Relaxed surfaces of NbO2Br (Ama2)

Miller indices refer to the conventional cell with roughly a = 3.7 Å, b = 19.4 Å, c = 3.9 Å. A slab's termination, or an adsorbate's site, needn't be the most stable one. Unless it was free, the lattice is the bulk crystal's, which may come from another functional.

A (010) slab (4 Br, 4 Nb and 8 O atoms), relaxed in r2SCAN+rVV10:
16
Lattice="3.6845 0 0 0 3.8854 0 0 0 31.4074" pbc="T T F"
Br 0.921 0.022 7.382
O 2.763 1.941 9.289
Nb 2.763 3.73 9.437
O 0.921 0.005 10.212
O 2.763 0.006 11.508
Nb 0.921 3.729 12.283
O 0.921 1.94 12.435
Br 2.763 0.027 14.336
Br 0.921 1.969 17.072
O 2.763 3.883 18.973
Nb 2.763 1.786 19.125
O 0.921 1.948 19.899
O 2.763 1.948 21.196
Nb 0.921 1.787 21.971
O 0.921 3.884 22.119
Br 2.763 1.965 24.026

A (010) slab (6 Br, 6 Nb and 12 O atoms), relaxed in r2SCAN+rVV10 with the first 8 atoms held:
24
Lattice="3.6845 0 0 0 3.8854 0 0 0 41.0855" pbc="T T F"
Br 0.921 1.969 17.068
O 2.763 3.882 18.971
Nb 2.763 1.786 19.12
O 0.921 1.948 19.894
O 2.763 1.948 21.191
Nb 0.921 1.786 21.966
O 0.921 3.882 22.115
Br 2.763 1.969 24.017
Br 0.921 0.022 7.382
O 2.763 1.941 9.289
Nb 2.763 3.73 9.437
O 0.921 0.005 10.212
O 2.763 0.006 11.508
Nb 0.921 3.729 12.283
O 0.921 1.94 12.435
Br 2.763 0.027 14.336
Br 0.921 0.027 26.75
O 2.763 1.94 28.651
Nb 2.763 3.729 28.803
O 0.921 0.006 29.577
O 2.763 0.005 30.874
Nb 0.921 3.73 31.649
O 0.921 1.941 31.797
Br 2.763 0.022 33.704
